Relaxed structures: Fm-3m NbC(100) on P63/mmc Sr(0001)

5 cells of NbC(100) on 3 of Sr(0001), with [001] along [11-20]; the film is strained by −0.7% and −4.5% in the plane and +0.8% along its normal. The learned potential PET-MAD placed the film on the substrate, for up to three pairs of terminations. DFT then relaxed up to 6 Å on each side of the interface, with the rest of the substrate held and the rest of the film rigid, and the same atoms of each slab alone.

The interface (30 C, 30 Nb and 12 Sr atoms), relaxed in r2SCAN+rVV10:
72
Lattice="4.2755 0 0 -2.1377 11.1079 0 0 0 38.4" pbc="T T F"
Sr 0.009 2.471 6.873
Sr 2.147 6.174 6.873
Sr 0.009 9.877 6.873
Sr 2.146 1.243 10.321
Sr 0.008 4.946 10.321
Sr 2.146 8.648 10.321
Sr 0.064 2.474 13.828
Sr 2.051 6.174 13.825
Sr 0.017 9.877 13.819
Sr 2.342 1.126 17.398
Sr -0.432 4.888 17.422
Sr 2.314 8.682 17.392
C 0.813 2.764 19.928
C 0.818 7.191 19.959
C -1.372 9.424 20.043
C 2.901 0.533 20.067
C 2.988 4.979 20.103
Nb 0.748 0.535 20.293
Nb 2.954 2.776 20.304
Nb 0.866 4.981 20.341
Nb -1.314 7.178 20.31
Nb 0.752 9.419 20.288
C 0.782 0.53 22.394
Nb 2.92 0.544 22.45
C 2.944 2.759 22.402
C 0.824 4.979 22.426
C -1.329 7.195 22.405
C 0.783 9.427 22.391
Nb 0.806 2.747 22.492
Nb 2.961 4.974 22.469
Nb 0.808 7.212 22.49
Nb -1.354 9.412 22.455
Nb 0.797 0.532 24.652
C 2.933 0.532 24.712
C 0.801 2.756 24.71
Nb 2.939 2.755 24.658
Nb 0.804 4.979 24.662
C 2.945 4.979 24.72
Nb -1.336 7.202 24.658
C 0.803 7.201 24.711
C -1.342 9.423 24.71
Nb 0.798 9.423 24.652
C 0.8 0.535 26.95
Nb 2.938 0.535 26.95
Nb 0.8 2.757 26.95
C 2.938 2.757 26.95
C 0.8 4.978 26.95
Nb 2.938 4.978 26.95
C -1.337 7.2 26.95
Nb 0.8 7.2 26.95
Nb -1.337 9.421 26.95
C 0.8 9.421 26.95
Nb 0.798 0.535 29.157
C 2.935 0.536 29.221
C 0.797 2.758 29.221
Nb 2.935 2.757 29.157
Nb 0.798 4.979 29.157
C 2.935 4.979 29.221
Nb -1.34 7.2 29.157
C 0.797 7.201 29.221
C -1.34 9.422 29.221
Nb 0.798 9.422 29.157
Nb 2.937 0.538 31.311
Nb 0.799 2.759 31.311
Nb 2.937 4.981 31.311
Nb 0.799 7.202 31.311
Nb -1.339 9.424 31.311
C 0.8 0.536 31.556
C 2.938 2.758 31.556
C 0.8 4.98 31.556
C -1.338 7.201 31.556
C 0.8 9.423 31.556

The strained slab of Fm-3m NbC(100) alone (30 C and 30 Nb atoms), relaxed in r2SCAN+rVV10:
60
Lattice="4.2755 0 0 -2.1377 11.1079 0 0 0 25.6" pbc="T T F"
C 2.932 0.538 7.095
C 0.794 2.759 7.095
C 2.932 4.981 7.095
C 0.794 7.202 7.095
C -1.343 9.424 7.095
Nb 0.794 0.538 7.29
Nb 2.932 2.76 7.29
Nb 0.794 4.981 7.29
Nb -1.343 7.203 7.29
Nb 0.794 9.424 7.29
C 0.794 0.538 9.387
Nb 2.932 0.538 9.449
Nb 0.794 2.759 9.449
C 2.932 2.759 9.387
C 0.794 4.981 9.387
Nb 2.932 4.981 9.449
C -1.343 7.202 9.387
Nb 0.794 7.202 9.449
Nb -1.343 9.424 9.449
C 0.794 9.424 9.387
Nb 0.794 0.538 11.637
Nb 2.932 2.759 11.637
Nb 0.794 4.981 11.637
Nb -1.343 7.202 11.637
Nb 0.794 9.424 11.637
C 2.932 0.537 11.7
C 0.794 2.759 11.7
C 2.932 4.981 11.7
C 0.794 7.202 11.7
C -1.343 9.424 11.7
C 0.794 0.537 13.938
Nb 2.932 0.537 13.938
Nb 0.794 2.759 13.938
C 2.932 2.759 13.938
C 0.794 4.981 13.938
Nb 2.932 4.981 13.938
C -1.343 7.202 13.938
Nb 0.794 7.202 13.938
Nb -1.343 9.424 13.938
C 0.794 9.424 13.938
Nb 0.792 0.538 16.145
Nb 2.929 2.76 16.145
Nb 0.792 4.981 16.145
Nb -1.346 7.203 16.145
Nb 0.792 9.424 16.145
C 2.929 0.539 16.209
C 0.791 2.76 16.209
C 2.929 4.982 16.209
C 0.791 7.203 16.209
C -1.347 9.425 16.209
Nb 2.931 0.54 18.299
Nb 0.793 2.762 18.299
Nb 2.931 4.983 18.299
Nb 0.793 7.205 18.299
Nb -1.345 9.426 18.299
C 0.794 0.539 18.543
C 2.932 2.761 18.543
C 0.794 4.982 18.543
C -1.344 7.204 18.543
C 0.794 9.425 18.543
